Relaxed structures: Fm-3m Au(111) on I-42d CuAlS2(110)

11 cells of Au(111) on 2 of CuAlS2(110), with [2-31] along [1-10]; the film is strained by +1.3% and −4.5% in the plane and +2.1% along its normal. The learned potential PET-MAD placed the film on the substrate, for up to three pairs of terminations. DFT then relaxed up to 6 Å on each side of the interface, with the rest of the substrate held and the rest of the film rigid, and the same atoms of each slab alone.

The interface (Al20Au55Cu20S40), relaxed in r2SCAN+rVV10:
135
Lattice="4.3384 6.0726 0 -8.5 6.0726 0 0 0 43.2" pbc="T T F"
S -7.418 5.329 6.979
S -0.998 5.329 6.979
S -3.199 2.352 7.352
S -5.279 8.424 7.352
Al -1.331 3.421 7.9
Cu -5.635 6.247 7.89
Cu 0.784 6.247 7.89
Al -3.411 9.493 7.9
Cu -1.886 5.835 9
Cu -3.966 11.908 9
S 0.036 2.184 9.16
Al 2.129 3.019 9.181
S -2.045 8.257 9.16
Al 0.048 9.092 9.181
S -4.165 5.283 9.252
S 2.254 5.283 9.252
Cu -1.04 3.022 11.006
Al -5.267 6.083 11.047
Al 1.153 6.083 11.047
S -5.289 8.342 11.046
S 1.13 8.342 11.046
Cu -3.121 9.095 11.006
S -7.402 5.323 11.076
S -0.983 5.323 11.076
Al 0 0 12.919
S 0.008 2.257 12.944
Cu -4.25 3.036 12.919
Cu 2.169 3.036 12.919
S -4.214 5.333 12.895
S 2.205 5.333 12.895
Al -2.081 6.073 12.919
S -2.073 8.33 12.944
S -3.173 2.297 14.81
Al -1.04 3.036 14.785
S -1.033 5.293 14.76
Cu -5.29 6.073 14.785
Cu 1.129 6.073 14.785
S -5.254 8.37 14.81
Al -3.121 9.109 14.785
S -3.114 11.366 14.76
S 0.036 2.297 16.626
S -2.045 8.37 16.626
Cu 0 0 16.651
Al -4.25 3.036 16.651
Al 2.169 3.036 16.651
S -4.242 5.293 16.675
S 2.177 5.293 16.675
Cu -2.081 6.073 16.651
Cu -1.04 3.036 18.517
S -7.423 5.333 18.541
S -1.004 5.333 18.541
Al -5.29 6.073 18.517
Al 1.129 6.073 18.517
S -5.283 8.33 18.492
S 1.136 8.33 18.492
Cu -3.121 9.109 18.517
S 2.241 5.288 20.314
S 0.014 2.255 20.369
S -4.226 5.317 20.364
Al -8.475 6.071 20.41
Al -2.095 6.079 20.382
S -2.066 8.338 20.384
Cu -6.317 9.064 20.419
Cu 0.105 9.088 20.41
Cu 1.109 6.098 22.083
Al -1.022 3.039 22.217
S -1.029 5.299 22.217
Cu -5.336 6.055 22.237
Al -3.143 9.123 22.214
S -3.147 2.281 22.298
S -5.246 8.341 22.306
S -3.167 11.381 22.314
S 0.117 2.235 23.964
S 2.019 5.235 23.965
S -4.204 5.288 24.035
S -2.043 8.361 24.005
Al -4.231 3.058 24.149
Cu -2.045 5.963 24.21
Al -6.235 9.067 24.243
Cu 4.049 6.101 24.258
Au 0.295 5.751 25.656
Au -5.08 7.971 26.257
Au -1.842 4.035 26.351
Au -2.598 9.518 26.392
Au -1.471 1.276 26.537
Au 3.269 4.604 26.489
Au -4.613 5.256 26.479
Au -7.291 6.234 26.464
Au 0.272 8.427 26.508
Au 0.822 3.084 26.623
Au -2.083 6.765 26.686
Au 0.167 1.449 28.943
Au -2.519 2.565 28.927
Au -0.224 4.257 28.908
Au -2.946 5.298 28.947
Au 2.123 5.851 28.873
Au -5.613 6.428 28.882
Au -3.297 8.076 28.868
Au -5.982 9.184 28.937
Au -0.947 9.733 28.851
Au -3.628 10.83 28.903
Au -0.512 6.994 28.967
Au -0.926 2.706 31.314
Au -3.638 3.81 31.314
Au 1.425 4.362 31.314
Au -6.351 4.914 31.314
Au -1.288 5.466 31.314
Au 3.775 6.018 31.314
Au -4 6.57 31.314
Au 1.062 7.122 31.314
Au -6.713 7.674 31.314
Au -1.65 8.226 31.314
Au -4.363 9.331 31.314
Au -1.594 1.233 33.74
Au 0.757 2.889 33.74
Au -1.956 3.993 33.74
Au 3.107 4.545 33.74
Au -4.669 5.097 33.74
Au 0.394 5.649 33.74
Au -7.381 6.201 33.74
Au -2.318 6.753 33.74
Au -5.031 7.857 33.74
Au 0.032 8.409 33.74
Au -2.681 9.514 33.74
Au 0.084 1.408 36.23
Au -2.629 2.513 36.23
Au -0.279 4.169 36.23
Au -2.991 5.273 36.23
Au 2.072 5.825 36.23
Au -5.704 6.377 36.23
Au -0.641 6.929 36.23
Au -3.353 8.033 36.23
Au -6.066 9.137 36.23
Au -1.003 9.689 36.23
Au -3.716 10.793 36.23

The strained slab of Fm-3m Au(111) alone (Au55), relaxed in r2SCAN+rVV10:
55
Lattice="4.3384 6.0726 0 -8.5 6.0726 0 0 0 23.04" pbc="T T F"
Au -1.497 1.281 6.603
Au 0.854 2.936 6.605
Au -1.858 4.041 6.606
Au 3.205 4.593 6.603
Au -4.571 5.144 6.608
Au 0.495 5.696 6.603
Au -7.284 6.249 6.605
Au -2.221 6.801 6.611
Au -4.934 7.906 6.608
Au 0.131 8.456 6.608
Au -2.583 9.562 6.606
Au 0.153 1.436 9.094
Au -2.559 2.54 9.096
Au -0.208 4.196 9.094
Au -2.921 5.3 9.096
Au 2.142 5.852 9.094
Au -5.636 6.404 9.095
Au -0.571 6.956 9.094
Au -3.285 8.06 9.096
Au -5.997 9.165 9.096
Au -0.934 9.716 9.096
Au -3.648 10.821 9.096
Au -0.892 2.703 11.522
Au -3.605 3.807 11.522
Au 1.458 4.359 11.522
Au -6.317 4.911 11.522
Au -1.254 5.463 11.522
Au 3.809 6.015 11.522
Au -3.967 6.567 11.522
Au 1.096 7.119 11.522
Au -6.679 7.671 11.522
Au -1.617 8.223 11.522
Au -4.329 9.327 11.522
Au -1.56 1.229 13.947
Au 0.79 2.885 13.947
Au -1.922 3.989 13.947
Au 3.14 4.542 13.947
Au -4.635 5.093 13.947
Au 0.428 5.646 13.947
Au -7.348 6.198 13.947
Au -2.285 6.75 13.947
Au -4.997 7.854 13.947
Au 0.066 8.406 13.947
Au -2.647 9.51 13.947
Au 0.117 1.405 16.438
Au -2.595 2.509 16.438
Au -0.245 4.165 16.438
Au -2.958 5.269 16.438
Au 2.105 5.821 16.438
Au -5.67 6.373 16.438
Au -0.607 6.925 16.438
Au -3.32 8.03 16.438
Au -6.032 9.134 16.438
Au -0.97 9.686 16.438
Au -3.682 10.79 16.438
